Relaxed point defects in BN (F-43m)

Each is one defect in a periodic cell, named by the atoms that it adds and removes. Nearby atoms may have rearranged, and its site needn't be the most stable one. Unless it was free, the lattice is the bulk crystal's, which may come from another functional.

C in place of one N atom (B64CN63, charge +2, atomic moments summing to 2.4 μB), loosely relaxed in r2SCAN:
128
Lattice="-7.2195 0 7.2195 0 7.2195 7.2195 -7.2195 7.2195 0" pbc="T T T"
B -0.032 1.853 1.839
B -1.813 3.62 1.808
B -3.599 5.401 1.808
B -5.381 7.168 1.838
N -2.704 2.704 2.707
N -4.513 4.511 2.708
N -6.324 6.31 2.708
N -8.118 8.113 2.704
B -1.812 1.814 3.615
B -3.609 3.607 3.606
B -0.007 3.619 3.615
B -5.406 5.402 3.615
B -7.218 7.218 3.615
B -3.6 7.207 3.615
B -5.414 9.023 3.614
N -4.51 2.707 4.512
N -6.318 4.512 4.512
N -2.707 4.51 4.51
N -8.123 6.314 4.513
N -4.513 6.315 4.509
N -9.925 8.118 4.511
N -6.316 8.121 4.51
N -8.12 9.925 4.509
B -3.605 1.814 5.408
B -9.023 3.608 5.415
B -5.406 3.618 5.407
B -1.806 3.607 5.412
B -10.829 5.413 5.415
B -7.217 5.417 5.415
B -3.607 5.414 5.412
B -0.006 5.404 5.407
B -9.021 7.218 5.415
B -5.414 7.221 5.414
B -1.808 7.207 5.408
B -7.218 9.021 5.415
B -3.611 9.022 5.415
B -5.415 10.824 5.414
N -6.319 2.718 6.312
N -8.122 4.514 6.317
N -4.509 4.514 6.314
N -9.926 6.316 6.318
N -6.314 6.317 6.317
N -2.706 6.315 6.316
N -11.728 8.116 6.316
N -8.121 8.122 6.317
N -4.511 8.119 6.317
N -9.927 9.926 6.316
N -6.318 9.925 6.317
N -8.122 11.727 6.314
B -5.386 1.851 7.209
B -7.216 3.621 7.218
B -3.6 3.621 7.212
B -9.022 5.416 7.218
B -5.413 5.42 7.218
B -1.812 5.401 7.211
B -10.823 7.22 7.22
B -7.218 7.219 7.217
B -3.612 7.219 7.218
B -9.02 9.022 7.218
B -5.415 9.022 7.217
B -1.809 9.021 7.22
B -7.22 10.821 7.218
B -3.61 10.825 7.219
B -5.416 12.62 7.218
B -7.247 14.39 7.209
N -8.121 2.711 8.118
N -9.925 4.511 8.124
N -6.314 4.515 8.122
N -11.73 6.31 8.118
N -8.121 6.317 8.123
N -4.511 6.317 8.123
C -13.536 8.12 8.087
N -9.927 8.121 8.122
N -6.316 8.12 8.122
N -2.707 8.12 8.122
N -11.717 9.943 8.123
N -8.122 9.924 8.122
N -4.512 9.924 8.123
N -9.926 11.731 8.124
N -6.317 11.726 8.122
N -8.135 13.517 8.124
B -5.41 3.623 9.022
B -7.217 5.42 9.022
B -3.61 5.416 9.023
B -9.019 7.221 9.021
B -5.415 7.219 9.023
B -1.812 7.216 9.02
B -10.82 9.025 9.02
B -7.218 9.021 9.023
B -3.614 9.021 9.022
B -9.022 10.825 9.023
B -5.415 10.821 9.022
B -7.222 12.617 9.023
N -8.12 4.511 9.927
N -9.929 6.317 9.926
N -6.317 6.317 9.928
N -11.733 8.127 9.923
N -8.121 8.119 9.928
N -4.511 8.121 9.928
N -13.528 9.932 9.927
N -9.925 9.925 9.929
N -6.316 9.923 9.928
N -11.729 11.735 9.93
N -8.123 11.725 9.93
N -9.927 13.536 9.929
B -9.024 5.414 10.826
B -5.415 5.417 10.828
B -7.217 7.22 10.826
B -3.613 7.218 10.827
B -9.02 9.022 10.827
B -5.415 9.021 10.826
B -10.828 10.828 10.827
B -7.217 10.824 10.828
B -9.024 12.632 10.827
N -8.122 6.314 11.731
N -9.926 8.123 11.731
N -6.316 8.12 11.735
N -11.729 9.926 11.732
N -8.122 9.926 11.734
N -13.535 11.729 11.731
N -9.926 11.73 11.733
N -11.729 13.534 11.734
B -5.417 7.219 12.63
B -7.215 9.022 12.63
N -8.124 8.125 13.535
N -9.926 9.924 13.538
N -11.729 11.726 13.537
N -13.533 13.523 13.531

C in place of one N atom (B140CN139, charge -1), relaxed in r2SCAN:
280
Lattice="0 -10.8292 -7.2195 10.8292 7.2195 0 7.2195 0 10.8292" pbc="T T T"
B 0.008 -10.821 -7.211
C 0.902 -9.926 -6.317
N 2.724 -8.107 -6.316
N 9.911 -4.528 -6.317
B 3.603 -9.025 -5.414
B 1.805 -7.226 -5.415
B 5.415 -7.221 -5.412
B 7.221 -5.416 -5.412
B 9.032 -3.61 -5.415
B 10.837 -1.812 -5.423
N 2.722 -9.926 -4.496
N 0.903 -8.105 -4.497
N 4.515 -8.12 -4.508
N 2.711 -6.314 -4.51
N 6.318 -6.318 -4.509
N 4.516 -4.512 -4.512
N 8.12 -4.516 -4.509
N 6.32 -2.709 -4.514
N 9.912 -2.708 -4.497
B 1.804 -9.024 -3.617
B 3.611 -7.219 -3.609
B 7.219 -7.221 -3.607
B 1.808 -5.415 -3.611
B 5.417 -5.415 -3.609
B 9.024 -5.416 -3.607
B 3.613 -3.61 -3.611
B 7.222 -3.612 -3.61
B 10.828 -3.61 -3.616
B 5.419 -1.806 -3.612
B 9.025 -1.81 -3.611
B 10.835 0.002 -3.611
N 2.709 -8.118 -2.704
N 6.317 -8.122 -2.703
N 4.514 -6.315 -2.705
N 8.12 -6.32 -2.703
N 2.71 -4.511 -2.709
N 6.318 -4.513 -2.706
N 9.924 -4.516 -2.703
N 4.517 -2.709 -2.711
N 8.118 -2.71 -2.702
N 11.731 -2.707 -2.705
N 6.321 -0.904 -2.71
N 9.927 -0.901 -2.705
N 8.123 0.902 -2.709
N 11.734 0.91 -2.703
B 3.608 -9.021 -1.805
B 5.414 -7.218 -1.803
B 3.611 -5.412 -1.805
B 7.22 -5.415 -1.803
B 10.825 -5.416 -1.803
B 1.808 -3.608 -1.806
B 5.416 -3.61 -1.806
B 9.024 -3.612 -1.805
B 12.631 -3.609 -1.808
B 3.612 -1.806 -1.807
B 7.221 -1.807 -1.806
B 10.83 -1.806 -1.81
B 5.416 -0.004 -1.807
B 9.027 -0.001 -1.808
B 12.635 0.002 -1.806
B 7.221 1.803 -1.806
B 10.832 1.808 -1.806
N 4.511 -8.119 -0.901
N 8.12 -8.123 -0.899
N 2.707 -6.313 -0.902
N 6.316 -6.315 -0.901
N 9.925 -6.319 -0.899
N 4.514 -4.511 -0.904
N 8.121 -4.513 -0.9
N 11.73 -4.513 -0.901
N 2.711 -2.709 -0.906
N 6.319 -2.708 -0.903
N 9.927 -2.708 -0.902
N 13.534 -2.706 -0.903
N 0.903 -0.918 -0.919
N 4.517 -0.905 -0.906
N 8.123 -0.903 -0.903
N 11.731 -0.901 -0.903
N 6.318 0.901 -0.904
N 9.927 0.904 -0.903
N 8.121 2.706 -0.903
N 11.732 2.71 -0.903
N 9.926 4.509 -0.904
B 5.414 -9.021 0.002
B 3.609 -7.216 -0.001
B 7.217 -7.219 0.002
B 5.414 -5.413 0
B 9.022 -5.416 0.001
B 12.632 -5.415 0.001
B 3.61 -3.607 -0.002
B 7.219 -3.61 -0.001
B 10.828 -3.611 0
B 14.437 -3.607 -0.001
B 1.805 -1.797 0
B 5.414 -1.805 -0.003
B 9.025 -1.806 -0.002
B 12.633 -1.803 -0.002
B 3.603 -0.001 0
B 7.22 -0.001 -0.001
B 10.829 0.001 -0.002
B 5.411 1.802 0.001
B 9.025 1.806 0
B 12.634 1.809 -0.001
B 7.219 3.608 0.002
B 10.83 3.615 0.001
B 9.024 5.414 0.005
N 6.313 -8.118 0.901
N 4.509 -6.312 0.901
N 8.119 -6.312 0.899
N 11.731 -6.319 0.904
N 2.706 -4.509 0.901
N 6.316 -4.51 0.902
N 9.926 -4.513 0.903
N 13.535 -4.512 0.902
N 4.517 -2.711 0.9
N 8.122 -2.707 0.903
N 11.731 -2.707 0.902
N 15.334 -2.704 0.897
N 2.722 -0.917 0.902
N 6.317 -0.902 0.901
N 9.927 -0.902 0.902
N 13.534 -0.899 0.9
N 4.514 0.902 0.902
N 8.122 0.902 0.902
N 11.73 0.904 0.901
N 6.317 2.705 0.904
N 9.925 2.707 0.903
N 8.116 4.505 0.905
N 11.73 4.512 0.903
B 7.219 -9.024 1.812
B 5.413 -7.217 1.804
B 9.019 -7.22 1.806
B 3.607 -5.41 1.803
B 7.217 -5.415 1.804
B 10.828 -5.417 1.807
B 5.413 -3.608 1.802
B 9.023 -3.611 1.805
B 12.635 -3.61 1.806
B 16.243 -3.604 1.804
B 3.608 -1.804 1.799
B 7.218 -1.804 1.804
B 10.829 -1.805 1.804
B 14.439 -1.802 1.804
B 1.796 0.008 1.797
B 5.41 0.001 1.804
B 9.024 0 1.804
B 12.633 0.002 1.804
B 7.218 1.804 1.806
B 10.828 1.807 1.805
B 9.023 3.61 1.808
B 12.631 3.616 1.804
B 10.828 5.422 1.806
N 6.301 -9.926 2.691
N 8.121 -8.107 2.692
N 6.313 -6.312 2.704
N 9.928 -6.315 2.707
N 4.51 -4.508 2.706
N 8.12 -4.511 2.707
N 11.733 -4.512 2.708
N 15.338 -4.513 2.706
N 6.316 -2.706 2.707
N 9.927 -2.707 2.707
N 13.536 -2.706 2.706
N 4.514 -0.902 2.708
N 8.121 -0.902 2.707
N 11.731 -0.902 2.706
N 15.337 -0.898 2.703
N 6.316 0.902 2.709
N 9.925 0.902 2.708
N 13.533 0.906 2.705
N 8.12 2.705 2.71
N 11.728 2.708 2.708
N 9.923 4.508 2.712
N 13.535 4.511 2.708
N 11.73 6.302 2.724
B 9.017 -9.033 3.618
B 7.219 -7.226 3.609
B 10.831 -7.22 3.615
B 5.413 -5.413 3.606
B 9.024 -5.419 3.61
B 12.637 -5.415 3.612
B 7.218 -3.609 3.609
B 10.83 -3.612 3.61
B 14.444 -3.609 3.611
B 5.412 -1.802 3.608
B 9.024 -1.805 3.609
B 12.636 -1.805 3.608
B 16.251 -1.804 3.609
B 3.609 0.006 3.611
B 7.217 0 3.61
B 10.829 0 3.61
B 14.439 0.003 3.606
B 5.413 1.806 3.612
B 9.023 1.804 3.612
B 12.632 1.808 3.609
B 10.826 3.61 3.612
B 14.435 3.613 3.608
B 12.627 5.415 3.611
N 8.122 -6.315 4.511
N 11.739 -6.312 4.515
N 6.316 -4.511 4.51
N 9.928 -4.512 4.512
N 13.539 -4.512 4.513
N 4.51 -2.706 4.512
N 8.122 -2.707 4.512
N 11.733 -2.708 4.511
N 15.341 -2.707 4.511
N 6.316 -0.902 4.514
N 9.927 -0.903 4.511
N 13.537 -0.902 4.509
N 17.131 -0.886 4.511
N 4.516 0.905 4.519
N 8.121 0.901 4.514
N 11.731 0.902 4.512
N 15.336 0.91 4.508
N 9.925 2.704 4.516
N 13.534 2.709 4.513
N 11.728 4.507 4.519
N 13.535 6.317 4.516
B 7.221 -5.418 5.412
B 10.831 -5.416 5.416
B 5.414 -3.609 5.412
B 9.026 -3.611 5.413
B 12.638 -3.61 5.414
B 7.219 -1.804 5.415
B 10.832 -1.806 5.414
B 14.445 -1.806 5.412
B 5.414 0.002 5.417
B 9.024 -0.001 5.416
B 12.637 -0.001 5.412
B 16.244 0.002 5.407
B 7.219 1.804 5.418
B 10.829 1.803 5.418
B 14.439 1.806 5.411
B 9.023 3.607 5.419
B 12.631 3.61 5.416
B 14.436 5.417 5.414
N 8.123 -4.512 6.315
N 6.317 -2.708 6.316
N 9.93 -2.709 6.314
N 8.123 -0.904 6.317
N 11.736 -0.904 6.314
N 15.34 -0.901 6.316
N 6.317 0.903 6.319
N 9.927 0.9 6.318
N 13.538 0.903 6.315
N 17.146 0.907 6.316
N 11.732 2.705 6.319
N 15.34 2.709 6.316
N 13.535 4.511 6.319
N 15.34 6.318 6.318
B 7.222 -3.61 7.217
B 9.028 -1.806 7.219
B 7.22 0.001 7.225
B 10.832 -0.004 7.22
B 14.443 -0.002 7.215
B 9.024 1.802 7.225
B 12.635 1.801 7.219
B 16.246 1.805 7.216
B 10.827 3.606 7.223
B 14.44 3.611 7.22
B 16.245 5.417 7.221
N 8.125 -2.713 8.115
N 6.316 -0.903 8.119
N 9.931 -0.906 8.118
N 8.122 0.901 8.121
N 11.739 0.899 8.116
N 9.927 2.706 8.121
N 13.538 2.706 8.121
N 17.147 2.708 8.121
N 15.341 4.512 8.122
B 7.225 -1.805 9.024
B 9.026 -0.001 9.031
B 10.83 1.797 9.025
B 12.634 3.607 9.026
B 16.246 3.611 9.025
B 14.44 5.416 9.026
N 9.943 0.901 9.912
N 11.736 2.706 9.926
N 13.537 4.511 9.927

C in place of one N atom (B140CN139, atomic moments summing to 0.8 μB), loosely relaxed in r2SCAN:
280
Lattice="0 -10.8292 -7.2195 10.8292 7.2195 0 7.2195 0 10.8292" pbc="T T T"
C 0.942 -9.889 -6.274
N 2.717 -8.113 -6.313
N 9.931 -4.507 -6.314
B 3.606 -9.026 -5.417
B 1.803 -7.224 -5.417
B 5.414 -7.219 -5.417
B 7.219 -5.413 -5.416
B 9.022 -3.604 -5.411
B 10.802 -1.804 -5.415
N 2.72 -9.925 -4.501
N 0.904 -8.111 -4.501
N 4.514 -8.121 -4.513
N 2.708 -6.316 -4.513
N 6.318 -6.316 -4.514
N 4.512 -4.512 -4.514
N 8.121 -4.512 -4.514
N 6.316 -2.707 -4.514
N 9.91 -2.705 -4.5
B 1.805 -9.026 -3.614
B 3.609 -7.22 -3.612
B 7.22 -7.219 -3.612
B 1.804 -5.415 -3.611
B 5.414 -5.415 -3.612
B 9.025 -5.414 -3.611
B 3.61 -3.61 -3.612
B 7.218 -3.609 -3.61
B 10.828 -3.611 -3.612
B 9.019 -1.807 -3.607
B 10.826 0.002 -3.609
N 2.708 -8.121 -2.707
N 6.318 -8.121 -2.71
N 4.512 -6.317 -2.709
N 8.122 -6.317 -2.71
N 2.708 -4.512 -2.709
N 6.317 -4.512 -2.71
N 9.926 -4.513 -2.708
N 4.512 -2.708 -2.709
N 8.118 -2.706 -2.705
N 11.731 -2.707 -2.71
N 6.316 -0.902 -2.709
N 9.925 -0.901 -2.707
N 8.121 0.903 -2.708
N 11.731 0.905 -2.707
B 3.61 -9.025 -1.807
B 5.415 -7.219 -1.807
B 3.61 -5.415 -1.807
B 7.22 -5.414 -1.807
B 10.829 -5.415 -1.806
B 1.806 -3.611 -1.806
B 5.415 -3.61 -1.806
B 9.023 -3.61 -1.806
B 12.634 -3.611 -1.808
B 3.611 -1.805 -1.806
B 7.218 -1.806 -1.805
B 10.829 -1.805 -1.807
B 5.415 -0.001 -1.808
B 9.023 0 -1.806
B 12.634 0 -1.806
B 7.218 1.804 -1.807
B 10.829 1.806 -1.805
N 4.512 -8.122 -0.905
N 8.122 -8.122 -0.906
N 2.708 -6.317 -0.904
N 6.317 -6.317 -0.906
N 9.927 -6.316 -0.905
N 4.512 -4.513 -0.905
N 8.122 -4.511 -0.905
N 11.732 -4.512 -0.904
N 2.708 -2.709 -0.905
N 6.317 -2.708 -0.904
N 9.927 -2.707 -0.904
N 13.537 -2.707 -0.904
N 0.907 -0.9 -0.903
N 4.514 -0.904 -0.906
N 8.121 -0.902 -0.903
N 11.732 -0.902 -0.904
N 6.316 0.902 -0.904
N 9.927 0.903 -0.903
N 8.122 2.709 -0.904
N 11.732 2.708 -0.903
N 9.928 4.515 -0.903
B 5.415 -9.023 -0.004
B 3.61 -7.219 -0.002
B 7.22 -7.218 -0.004
B 5.415 -5.415 -0.002
B 9.024 -5.413 -0.004
B 12.633 -5.415 -0.003
B 3.612 -3.611 -0.001
B 7.22 -3.61 -0.002
B 10.829 -3.609 -0.002
B 14.437 -3.611 -0.003
B 1.813 -1.807 0.004
B 5.416 -1.806 -0.002
B 9.024 -1.805 -0.002
B 12.634 -1.805 -0.002
B 3.609 -0.002 -0.001
B 7.219 0 -0.002
B 10.829 0 -0.002
B 5.413 1.805 -0.002
B 9.024 1.805 -0.001
B 12.635 1.804 -0.001
B 7.218 3.609 -0.003
B 10.831 3.609 0.001
B 9.017 5.408 -0.007
N 6.316 -8.121 0.898
N 4.512 -6.317 0.9
N 8.123 -6.313 0.896
N 11.732 -6.317 0.9
N 2.708 -4.513 0.9
N 6.318 -4.513 0.9
N 9.927 -4.511 0.9
N 13.537 -4.512 0.901
N 4.517 -2.713 0.901
N 8.122 -2.708 0.901
N 11.732 -2.707 0.901
N 15.341 -2.707 0.9
N 2.724 -0.921 0.902
N 6.317 -0.903 0.901
N 9.927 -0.902 0.901
N 13.536 -0.902 0.9
N 4.511 0.902 0.9
N 8.122 0.903 0.901
N 11.731 0.902 0.901
N 6.317 2.708 0.9
N 9.927 2.708 0.901
N 8.123 4.513 0.9
N 11.733 4.512 0.901
B 7.224 -9.019 1.798
B 5.414 -7.218 1.803
B 9.023 -7.215 1.796
B 3.61 -5.414 1.803
B 7.22 -5.415 1.802
B 10.829 -5.414 1.802
B 5.417 -3.612 1.803
B 9.024 -3.61 1.803
B 12.634 -3.609 1.803
B 16.236 -3.613 1.795
B 3.616 -1.811 1.801
B 7.22 -1.805 1.803
B 10.829 -1.805 1.803
B 14.438 -1.803 1.803
B 1.808 -0.024 1.806
B 5.414 -0.001 1.803
B 9.024 0 1.803
B 12.634 0.001 1.803
B 7.219 1.805 1.803
B 10.83 1.805 1.804
B 9.025 3.61 1.804
B 12.636 3.609 1.805
B 10.835 5.413 1.809
N 6.318 -9.923 2.706
N 8.123 -8.109 2.688
N 6.316 -6.316 2.704
N 9.928 -6.316 2.704
N 4.513 -4.513 2.705
N 8.122 -4.513 2.705
N 11.732 -4.512 2.705
N 15.343 -4.511 2.706
N 6.319 -2.708 2.705
N 9.927 -2.707 2.705
N 13.536 -2.706 2.705
N 4.515 -0.905 2.707
N 8.122 -0.902 2.705
N 11.731 -0.902 2.705
N 15.339 -0.901 2.704
N 6.317 0.902 2.705
N 9.927 0.902 2.705
N 13.535 0.903 2.705
N 8.122 2.708 2.705
N 11.731 2.707 2.706
N 9.926 4.512 2.705
N 13.539 4.509 2.707
N 11.734 6.301 2.72
B 9.022 -9.027 3.574
B 7.218 -7.221 3.608
B 10.831 -7.218 3.604
B 5.414 -5.414 3.607
B 9.024 -5.416 3.608
B 12.634 -5.413 3.607
B 7.22 -3.611 3.608
B 10.829 -3.61 3.608
B 14.438 -3.607 3.609
B 5.416 -1.806 3.608
B 9.024 -1.805 3.607
B 12.633 -1.804 3.608
B 16.24 -1.797 3.613
B 3.613 -0.003 3.611
B 7.22 0 3.608
B 10.829 0 3.608
B 14.437 0.002 3.608
B 5.416 1.805 3.608
B 9.024 1.805 3.607
B 12.634 1.805 3.608
B 10.829 3.609 3.609
B 14.439 3.609 3.607
B 12.632 5.41 3.612
N 8.121 -6.319 4.51
N 11.734 -6.315 4.51
N 6.317 -4.512 4.51
N 9.927 -4.513 4.51
N 13.537 -4.511 4.51
N 4.513 -2.708 4.511
N 8.122 -2.708 4.51
N 11.731 -2.707 4.51
N 15.34 -2.706 4.511
N 6.318 -0.903 4.51
N 9.927 -0.903 4.51
N 13.535 -0.902 4.51
N 17.127 -0.887 4.511
N 4.516 0.902 4.513
N 8.122 0.902 4.51
N 11.731 0.902 4.51
N 15.336 0.907 4.51
N 9.926 2.707 4.51
N 13.535 2.708 4.51
N 11.732 4.508 4.514
N 13.538 6.315 4.513
B 7.219 -5.416 5.412
B 10.829 -5.415 5.412
B 5.414 -3.611 5.412
B 9.024 -3.611 5.412
B 12.634 -3.609 5.413
B 7.22 -1.805 5.412
B 10.829 -1.805 5.412
B 14.437 -1.803 5.414
B 5.417 -0.001 5.413
B 9.025 0 5.411
B 12.634 0.001 5.412
B 16.237 0.005 5.411
B 7.22 1.805 5.411
B 10.829 1.805 5.412
B 14.436 1.806 5.411
B 9.025 3.61 5.412
B 12.632 3.608 5.413
B 14.439 5.413 5.413
N 8.122 -4.512 6.316
N 6.317 -2.707 6.315
N 9.927 -2.708 6.314
N 8.123 -0.903 6.314
N 11.732 -0.903 6.314
N 15.337 -0.9 6.317
N 6.318 0.903 6.315
N 9.927 0.902 6.313
N 13.536 0.903 6.314
N 17.144 0.905 6.317
N 11.732 2.707 6.315
N 15.34 2.708 6.315
N 13.537 4.512 6.316
N 15.342 6.317 6.316
B 7.218 -3.612 7.216
B 9.026 -1.805 7.216
B 12.634 -1.805 7.218
B 7.222 0.002 7.215
B 10.831 0 7.215
B 14.438 0 7.218
B 9.026 1.806 7.215
B 12.635 1.804 7.216
B 16.242 1.805 7.217
B 10.829 3.61 7.216
B 14.438 3.609 7.216
B 16.243 5.413 7.215
N 8.123 -2.707 8.12
N 6.318 -0.901 8.12
N 9.927 -0.904 8.118
N 8.123 0.904 8.116
N 11.735 0.902 8.115
N 9.929 2.709 8.115
N 13.537 2.708 8.12
N 17.146 2.708 8.121
N 15.342 4.513 8.121
B 7.215 -1.812 9.014
B 9.03 0.004 9.017
B 10.833 1.803 9.016
B 12.634 3.609 9.021
B 16.242 3.608 9.021
B 14.436 5.414 9.02
N 9.94 0.904 9.908
N 11.733 2.709 9.923
N 13.537 4.513 9.924
B 18.01 7.184 10.782

C in place of one N atom (B140CN139, charge +1, atomic moments summing to 1.6 μB), loosely relaxed in r2SCAN:
280
Lattice="0 -10.8292 -7.2195 10.8292 7.2195 0 7.2195 0 10.8292" pbc="T T T"
C 0.885 -9.969 -6.278
N 2.704 -8.123 -6.313
N 9.923 -4.519 -6.314
B 3.61 -9.031 -5.41
B 1.8 -7.213 -5.412
B 5.415 -7.22 -5.414
B 7.218 -5.415 -5.416
B 9.023 -3.609 -5.417
B 10.816 -1.764 -5.412
N 2.727 -9.93 -4.496
N 0.904 -8.108 -4.504
N 4.514 -8.122 -4.513
N 2.709 -6.316 -4.513
N 6.319 -6.318 -4.513
N 4.513 -4.512 -4.513
N 8.123 -4.513 -4.513
N 6.318 -2.708 -4.514
N 9.925 -2.711 -4.511
B 1.805 -9.027 -3.612
B 3.609 -7.221 -3.61
B 7.22 -7.22 -3.611
B 1.804 -5.413 -3.61
B 5.414 -5.415 -3.611
B 9.025 -5.415 -3.611
B 3.609 -3.609 -3.611
B 7.218 -3.61 -3.611
B 10.832 -3.612 -3.613
B 9.018 -1.798 -3.608
B 10.824 0.009 -3.605
N 2.709 -8.122 -2.708
N 6.32 -8.122 -2.708
N 4.514 -6.317 -2.71
N 8.123 -6.317 -2.708
N 2.709 -4.513 -2.709
N 6.318 -4.512 -2.709
N 9.928 -4.512 -2.709
N 4.514 -2.707 -2.709
N 8.123 -2.707 -2.711
N 11.733 -2.708 -2.71
N 6.318 -0.902 -2.708
N 9.927 -0.901 -2.71
N 8.122 0.903 -2.709
N 11.733 0.906 -2.706
B 3.61 -9.024 -1.805
B 5.414 -7.22 -1.807
B 3.609 -5.416 -1.806
B 7.219 -5.415 -1.807
B 10.829 -5.416 -1.806
B 1.805 -3.611 -1.807
B 5.414 -3.61 -1.806
B 9.025 -3.61 -1.807
B 12.634 -3.612 -1.807
B 3.609 -1.806 -1.805
B 7.218 -1.804 -1.805
B 10.829 -1.805 -1.807
B 5.413 0 -1.804
B 9.021 0.002 -1.804
B 12.634 0 -1.805
B 7.217 1.805 -1.805
B 10.827 1.807 -1.804
N 4.513 -8.121 -0.903
N 8.123 -8.122 -0.903
N 2.708 -6.317 -0.904
N 6.318 -6.318 -0.905
N 9.928 -6.317 -0.903
N 4.514 -4.514 -0.905
N 8.123 -4.511 -0.906
N 11.731 -4.513 -0.903
N 2.71 -2.71 -0.905
N 6.319 -2.707 -0.905
N 9.928 -2.707 -0.905
N 13.535 -2.707 -0.905
N 0.905 -0.914 -0.915
N 4.514 -0.903 -0.904
N 8.122 -0.902 -0.904
N 11.732 -0.902 -0.905
N 6.317 0.903 -0.904
N 9.927 0.903 -0.904
N 8.121 2.707 -0.904
N 11.733 2.708 -0.904
N 9.927 4.512 -0.904
B 5.413 -9.024 -0.003
B 3.609 -7.219 -0.001
B 7.218 -7.22 -0.003
B 5.415 -5.415 -0.002
B 9.024 -5.413 -0.004
B 12.632 -5.413 -0.002
B 3.611 -3.612 -0.001
B 7.22 -3.61 -0.002
B 10.829 -3.609 -0.002
B 14.435 -3.61 -0.005
B 1.806 -1.807 0.001
B 5.415 -1.806 0
B 9.025 -1.805 -0.002
B 12.633 -1.804 -0.002
B 3.609 -0.006 0.006
B 7.219 0 0
B 10.828 0 -0.001
B 5.413 1.803 0.001
B 9.023 1.805 0
B 12.633 1.805 -0.001
B 7.216 3.608 -0.002
B 10.828 3.609 0
B 9.017 5.41 -0.008
N 6.317 -8.121 0.9
N 4.513 -6.317 0.901
N 8.123 -6.316 0.899
N 11.731 -6.318 0.902
N 2.709 -4.512 0.901
N 6.32 -4.514 0.9
N 9.927 -4.512 0.901
N 13.536 -4.513 0.901
N 4.519 -2.713 0.9
N 8.123 -2.707 0.9
N 11.732 -2.707 0.901
N 15.337 -2.707 0.897
N 2.727 -0.922 0.903
N 6.319 -0.903 0.9
N 9.927 -0.902 0.9
N 13.535 -0.902 0.901
N 4.512 0.901 0.902
N 8.122 0.903 0.901
N 11.732 0.902 0.9
N 6.317 2.706 0.901
N 9.927 2.708 0.901
N 8.121 4.511 0.902
N 11.733 4.512 0.902
B 7.213 -9.027 1.797
B 5.412 -7.219 1.803
B 9.027 -7.209 1.794
B 3.609 -5.415 1.804
B 7.219 -5.413 1.803
B 10.83 -5.41 1.801
B 5.417 -3.612 1.803
B 9.024 -3.608 1.803
B 12.632 -3.608 1.803
B 16.234 -3.611 1.794
B 3.616 -1.812 1.804
B 7.22 -1.805 1.804
B 10.828 -1.804 1.804
B 14.436 -1.804 1.802
B 1.822 -0.012 1.813
B 5.415 -0.002 1.806
B 9.025 0 1.804
B 12.632 0.001 1.804
B 7.219 1.804 1.804
B 10.829 1.804 1.804
B 9.024 3.609 1.804
B 12.635 3.608 1.805
B 10.831 5.413 1.806
N 6.307 -9.928 2.693
N 8.119 -8.118 2.704
N 6.317 -6.315 2.706
N 9.927 -6.317 2.707
N 4.514 -4.513 2.706
N 8.123 -4.512 2.706
N 11.732 -4.513 2.707
N 15.34 -4.513 2.705
N 6.319 -2.708 2.706
N 9.928 -2.708 2.706
N 13.537 -2.708 2.706
N 4.518 -0.906 2.708
N 8.123 -0.902 2.705
N 11.732 -0.903 2.707
N 15.34 -0.902 2.706
N 6.319 0.902 2.706
N 9.928 0.902 2.706
N 13.536 0.902 2.706
N 8.123 2.706 2.706
N 11.732 2.707 2.706
N 9.927 4.509 2.707
N 13.54 4.508 2.708
N 11.734 6.299 2.721
B 9.047 -8.977 3.566
B 7.213 -7.211 3.611
B 10.835 -7.21 3.602
B 5.412 -5.412 3.608
B 9.023 -5.411 3.61
B 12.634 -5.412 3.608
B 7.22 -3.608 3.609
B 10.828 -3.608 3.609
B 14.437 -3.608 3.608
B 5.417 -1.806 3.61
B 9.024 -1.804 3.608
B 12.633 -1.804 3.609
B 16.24 -1.803 3.608
B 3.616 -0.002 3.615
B 7.22 -0.001 3.609
B 10.829 0 3.608
B 14.436 0.001 3.608
B 5.416 1.804 3.61
B 9.025 1.804 3.609
B 12.633 1.805 3.609
B 10.829 3.607 3.61
B 14.439 3.608 3.609
B 12.636 5.407 3.614
N 8.122 -6.314 4.512
N 11.732 -6.318 4.512
N 6.317 -4.511 4.511
N 9.928 -4.512 4.511
N 13.538 -4.512 4.511
N 4.513 -2.708 4.512
N 8.124 -2.707 4.512
N 11.733 -2.708 4.511
N 15.344 -2.707 4.511
N 6.32 -0.903 4.512
N 9.928 -0.903 4.511
N 13.537 -0.902 4.512
N 17.136 -0.887 4.513
N 4.519 0.903 4.516
N 8.123 0.902 4.511
N 11.732 0.902 4.512
N 15.337 0.907 4.512
N 9.928 2.706 4.512
N 13.535 2.708 4.513
N 11.732 4.508 4.515
N 13.54 6.314 4.515
B 7.216 -5.411 5.414
B 10.828 -5.413 5.414
B 5.413 -3.609 5.413
B 9.024 -3.608 5.414
B 12.633 -3.61 5.413
B 7.22 -1.805 5.413
B 10.829 -1.805 5.413
B 14.437 -1.804 5.413
B 5.416 -0.001 5.415
B 9.024 -0.001 5.412
B 12.632 0 5.414
B 16.233 0.011 5.414
B 7.22 1.804 5.413
B 10.829 1.803 5.414
B 14.434 1.809 5.414
B 9.025 3.609 5.413
B 12.632 3.609 5.415
B 14.438 5.413 5.414
N 8.123 -4.512 6.316
N 6.318 -2.708 6.316
N 9.928 -2.707 6.316
N 8.124 -0.903 6.316
N 11.732 -0.903 6.317
N 15.342 -0.9 6.316
N 6.319 0.903 6.317
N 9.928 0.901 6.317
N 13.536 0.903 6.317
N 17.145 0.906 6.317
N 11.732 2.706 6.318
N 15.341 2.709 6.318
N 13.536 4.511 6.319
N 15.342 6.316 6.317
B 7.217 -3.611 7.216
B 9.024 -1.806 7.217
B 12.633 -1.805 7.219
B 7.218 -0.001 7.216
B 10.828 -0.001 7.218
B 14.434 0.002 7.22
B 9.023 1.804 7.216
B 12.632 1.806 7.219
B 16.24 1.808 7.22
B 10.829 3.611 7.216
B 14.436 3.611 7.219
B 16.241 5.413 7.215
N 8.123 -2.711 8.118
N 6.317 -0.904 8.118
N 9.929 -0.903 8.12
N 8.122 0.903 8.12
N 11.732 0.901 8.123
N 9.927 2.707 8.122
N 13.536 2.707 8.122
N 17.147 2.709 8.121
N 15.341 4.512 8.122
B 7.215 -1.811 9.015
B 9.019 -0.004 9.019
B 10.833 1.812 9.017
B 12.634 3.612 9.021
B 16.24 3.609 9.022
B 14.435 5.414 9.021
N 9.922 0.896 9.93
N 11.73 2.707 9.927
N 13.535 4.511 9.926
B 7.206 -0.006 10.791
